Relaxed structures from a DFT study of the aqueous cleavage of the Si-N bond of Si(CH3)2(NH2)-NHSiH3 (a cluster model of SiCN) by H3PO4; 3 further explicit waters

They can include metastable forms and fragments. Learned potentials proposed many of the starting structures.

The reactants' complex (2 C, 21 H, 2 N, 7 O, 1 P and 2 Si atoms, singlet), relaxed in B3LYP-D4 in a continuum of water:
35
pbc="F F F"
C 1.48 -0.225 -2.469
Si 1.132 -1.125 -0.893
C 2.052 -2.709 -0.64
N 1.778 -0.006 0.429
N -0.544 -1.297 -0.608
Si -1.439 -2.427 0.349
O 0.058 2.157 0.806
P -0.999 1.931 1.861
O -2.217 1.112 1.242
O -1.629 3.357 2.288
O -0.591 1.277 3.144
O 1.119 -0.829 3.083
O -0.551 3.074 -1.65
O -2.327 1.051 -1.4
H 1.19 -0.842 -3.334
H 0.91 0.717 -2.511
H 2.552 0.014 -2.556
H 1.755 -3.455 -1.393
H 1.859 -3.13 0.36
H 3.136 -2.536 -0.733
H 2.764 0.25 0.305
H 1.679 -0.428 1.38
H -1.121 -0.523 -0.959
H -2.871 -2.303 -0.011
H -0.972 -3.81 0.075
H -1.304 -2.204 1.814
H 1.218 0.88 0.486
H -2.29 1.122 0.24
H -1.879 3.914 1.532
H 0.579 -1.634 3.08
H 0.463 -0.086 3.138
H 0.198 2.894 -2.238
H -0.249 2.793 -0.746
H -1.746 1.813 -1.662
H -3.191 1.214 -1.807

The products' complex (2 C, 21 H, 2 N, 7 O, 1 P and 2 Si atoms, singlet), relaxed in B3LYP-D4 in a continuum of water:
35
pbc="F F F"
C 1.714 0.564 -1.157
Si 0.353 -0.676 -1.241
C 0.858 -2.384 -1.704
N -0.776 -0.079 -2.568
N 0.967 0.157 3.364
Si 2.095 -1.203 2.961
O -1.176 1.65 0.701
P -1.64 0.21 0.935
O -3.017 -0.074 0.364
O -1.468 -0.244 2.378
O -0.599 -0.734 0.088
O 1.099 2.49 1.816
O -3.212 -1.364 -1.95
O -1.371 2.589 -1.781
H 2.286 0.553 -2.099
H 2.402 0.32 -0.332
H 1.321 1.578 -0.997
H -0.021 -3.039 -1.814
H 1.513 -2.807 -0.926
H 1.414 -2.377 -2.655
H -1.687 -0.597 -2.539
H -1.014 0.933 -2.433
H -0.043 -0.044 3.029
H 2.09 -1.319 1.494
H 1.549 -2.405 3.621
H 3.425 -0.837 3.485
H 1.206 1.056 2.872
H -0.382 -0.18 -3.511
H 0.927 0.361 4.371
H 1.781 2.481 1.129
H 0.26 2.198 1.355
H -3.205 -0.886 -1.07
H -4.005 -1.048 -2.407
H -2.288 2.848 -1.958
H -1.357 2.309 -0.821

An intermediate (2 C, 21 H, 2 N, 7 O, 1 P and 2 Si atoms, singlet), relaxed in B3LYP-D4 in a continuum of water:
35
pbc="F F F"
C -1.605 -0.074 1.743
Si -1.231 0.236 -0.068
C -0.79 1.977 -0.61
N -3.26 0.666 -0.314
N -1.448 -1.073 -1.234
Si -0.227 -1.527 -2.392
O 3.009 -0.825 0.075
P 1.721 -0.727 0.83
O 1.849 0.225 2.089
O 1.329 -2.1 1.499
O 0.565 -0.243 -0.052
O -0.93 -3.158 0.709
O 2.692 2.61 1.407
O 3.998 1.57 -0.743
H -2.391 -0.839 1.847
H -1.993 0.855 2.195
H -0.737 -0.396 2.332
H -0.03 2.385 0.075
H -0.335 1.948 -1.614
H -1.64 2.674 -0.639
H -3.483 0.963 -1.269
H -3.548 1.432 0.302
H 3.706 0.654 -0.496
H -0.945 -2.206 -3.503
H 0.509 -0.373 -2.966
H 0.762 -2.487 -1.847
H -2.391 -1.207 -1.599
H -3.874 -0.125 -0.099
H 0.463 -2.527 1.192
H -1.232 -2.538 -0.002
H -0.785 -4.007 0.263
H 1.951 3.149 1.09
H 3.201 2.36 0.592
H 4.962 1.566 -0.651
H 2.158 1.162 1.859

An intermediate (2 C, 21 H, 2 N, 7 O, 1 P and 2 Si atoms, singlet), relaxed in B3LYP-D4 in a continuum of water:
35
pbc="F F F"
C -1.551 0.034 2.357
Si -0.173 -0.018 1.101
C 1.465 -0.806 1.528
N 0.434 1.811 1.599
N -0.807 -1.825 0.299
Si -2.366 -1.804 -0.585
O -0.529 0.574 -0.438
P 0.223 1.322 -1.626
O 1.67 1.502 -1.241
O -0.554 2.555 -1.988
O 0.084 0.297 -2.845
O 1.124 -2.024 -1.99
O 3.367 -0.562 -1.52
O -1.503 3.718 0.313
H -2.326 0.75 2.04
H -2.034 -0.94 2.525
H -1.154 0.388 3.322
H 2.108 -0.155 2.136
H 1.292 -1.741 2.085
H 2.013 -1.069 0.611
H 0.664 1.902 2.593
H 1.275 2.065 1.069
H -0.801 -2.536 1.038
H -2.085 -1.552 -2.01
H -3.237 -0.757 -0.017
H -3.011 -3.128 -0.42
H -0.064 -2.097 -0.367
H -0.277 2.525 1.37
H 2.786 0.243 -1.428
H 1.243 -2.755 -2.615
H 0.44 -0.611 -2.624
H 2.029 -1.647 -1.833
H 3.889 -0.407 -2.322
H -2.416 3.418 0.432
H -1.219 3.329 -0.551

A reactant or product on its own (2 C, 10 H, 1 N, 4 O, 1 P and 1 Si atoms, singlet), relaxed in B3LYP-D4 in a continuum of water:
19
pbc="F F F"
C -1.377 0.261 -1.292
Si 0.291 -0.015 -0.569
C 1.629 -0.561 -1.697
N 0.788 1.617 0.156
O 0.256 -0.966 0.781
P -0.439 -0.754 2.232
O -0.478 0.721 2.501
O -1.97 -1.192 1.969
O 0.222 -1.687 3.186
H -1.791 -0.694 -1.653
H -1.313 0.955 -2.146
H -2.068 0.681 -0.546
H 1.385 -1.546 -2.126
H 2.59 -0.637 -1.164
H 1.74 0.157 -2.526
H 1.802 1.71 0.304
H 0.49 2.432 -0.396
H -2.093 -2.153 1.89
H 0.337 1.671 1.097
